Relaxed surfaces of Ti3IrO (Cmcm)

Miller indices refer to the conventional cell with roughly a = 3.0 Å, b = 10.8 Å, c = 8.3 Å. A slab's termination, or an adsorbate's site, needn't be the most stable one. Unless it was free, the lattice is the bulk crystal's, which may come from another functional.

A (131) slab (10 Ir, 10 O and 30 Ti atoms), relaxed in r2SCAN with the first 20 atoms held:
50
Lattice="7.0369 0 0 1.909 8.5915 0 0 0 25.3054" pbc="T T F"
Ti 7.177 7.011 10.593
O 5.128 7.355 10.944
Ti 3.079 7.699 11.295
Ti 3.584 0.676 11.79
Ti 5.268 3.226 11.931
Ir 6.225 0.61 12.026
O 3.219 2.75 12.054
Ir 7.249 4.89 12.082
Ti 1.17 2.274 12.177
Ti 2.853 4.825 12.317
Ti 5.268 6.393 12.813
O 3.219 6.737 13.164
Ti 8.207 7.081 13.515
Ti 1.675 0.057 14.011
Ti 3.359 2.608 14.151
Ir 6.225 8.583 14.246
O 1.31 2.132 14.274
Ir 5.34 4.272 14.302
Ti 6.298 1.656 14.397
Ti 0.944 4.206 14.538
O 7.135 4.18 7.401
Ir 3.332 2.198 7.489
Ti 2.152 4.537 7.571
Ti 0.801 2.216 7.656
Ti 5.172 3.702 7.808
Ti 6.694 6.104 7.927
Ir 4.09 6.158 7.933
Ti 2.08 7.627 8.382
O 7.07 7.965 8.678
Ti 4.998 8.385 9
Ti 5.488 1.294 9.424
Ti 7.193 3.856 9.701
Ir 1.009 1.11 9.825
Ti 3.017 2.833 9.827
O 5.122 3.381 9.841
Ir 2.096 5.556 9.892
Ti 4.797 5.441 10.15
Ti 3.333 5.779 15.024
O 8.344 6.112 15.422
Ti 6.322 6.408 15.778
Ti 8.768 8.082 16.222
Ti 1.415 2.016 16.347
Ir 4.274 7.864 16.336
Ti 4.281 1.019 16.524
Ir 3.388 3.691 16.485
O 6.367 1.423 16.627
Ti 6.026 3.473 16.64
Ti 1.325 5.016 17.164
O 6.326 5.212 17.562
Ti 4.464 5.82 17.713

A (150) slab (12 Ir, 12 O and 36 Ti atoms), relaxed in r2SCAN with the first 25 atoms held:
60
Lattice="8.2766 0 0 0 9.238 0 0 0 24.9602" pbc="T T F"
Ti 6.207 5.126 10.477
Ti 0.426 6.893 10.588
Ti 3.712 6.893 10.588
O 0 4.847 10.861
O 4.138 4.847 10.861
Ti 4.564 2.802 11.134
Ti 7.851 2.802 11.134
Ti 2.069 4.569 11.245
Ir 6.207 0.808 11.337
Ir 2.069 2.073 12.141
Ti 6.207 7.549 12.232
Ti 0.426 0.078 12.344
Ti 3.712 0.078 12.344
O 0 7.271 12.617
O 4.138 7.271 12.617
Ti 4.564 5.226 12.89
Ti 7.851 5.226 12.89
Ti 2.069 6.993 13.001
Ir 6.207 3.231 13.092
Ir 2.069 4.496 13.897
Ti 6.207 0.735 13.988
Ti 0.426 2.502 14.099
Ti 3.712 2.502 14.099
O 0 0.456 14.372
O 4.138 0.456 14.372
O 0.22 8.914 7.441
O 3.918 8.914 7.441
Ti 4.572 7.112 7.745
Ti 7.842 7.112 7.745
Ti 2.069 8.767 7.859
Ir 6.207 5.191 8.068
Ti 6.207 2.776 8.747
Ir 2.069 6.415 8.699
Ti 0.468 4.441 8.871
Ti 3.671 4.441 8.871
O 4.148 2.427 9.002
O 8.267 2.427 9.002
Ti 4.597 0.413 9.219
Ti 7.818 0.413 9.219
Ti 2.069 2.163 9.552
Ir 6.207 7.687 9.568
Ir 2.069 8.927 10.354
Ti 4.533 7.649 14.626
Ti 7.882 7.649 14.626
Ti 2.069 0.199 14.695
Ir 6.207 5.642 14.891
Ti 6.207 3.157 15.692
Ir 2.069 6.867 15.722
Ti 0.443 4.907 15.871
Ti 3.695 4.907 15.871
O 0.012 2.927 16.227
O 4.126 2.927 16.227
Ti 4.564 0.889 16.342
Ti 7.851 0.889 16.342
Ti 2.069 2.536 16.478
Ir 6.207 8.15 16.54
Ir 2.069 0.094 17.151
Ti 6.207 5.869 17.306
Ti 0.412 7.51 17.497
Ti 3.726 7.51 17.497
